Relaxed structures: PdSn3 with Al on 7 of 24 Sn sites

The cell and atoms relaxed within their starting symmetry. The learned potential PET-MAD chose the sites of any additives.

The crystal (Al7Pd8Sn17), relaxed in r2SCAN:
32
Lattice="9.0172 0.0008 -0.0028 -0.0407 8.8876 0.0025 -2.2468 -2.2197 8.5115" pbc="T T T"
Al 4.078 2.213 0.031
Al 2.238 4.29 0.006
Sn 6.739 5.353 0.007
Al 3.754 6.679 0.021
Pd 0.01 -0.03 1.364
Pd 4.494 -0.02 1.386
Pd 0.047 4.432 1.384
Pd 4.424 4.45 1.411
Sn 6.771 0.714 2.735
Sn 6.732 3.725 2.784
Sn -0.759 6.646 2.813
Sn 2.249 -0.722 2.864
Sn 0.728 2.207 2.869
Sn 3.804 2.195 2.946
Sn 2.233 5.145 2.912
Sn 5.165 6.681 2.889
Sn 1.512 -0.022 5.634
Sn 7.449 -0.001 5.554
Sn -0.01 2.948 5.622
Sn 6.044 4.421 5.633
Sn -0.032 5.969 5.624
Sn 2.957 4.453 5.71
Sn 4.487 7.357 5.746
Sn 4.486 1.478 5.76
Pd 2.174 2.219 7.124
Pd 6.816 2.214 7.106
Pd 6.746 6.635 7.118
Pd 2.213 6.654 7.151
Al 0.006 -2.064 8.503
Al -1.832 -0.02 8.478
Al -1.544 4.452 8.491
Al 4.477 6.047 8.504
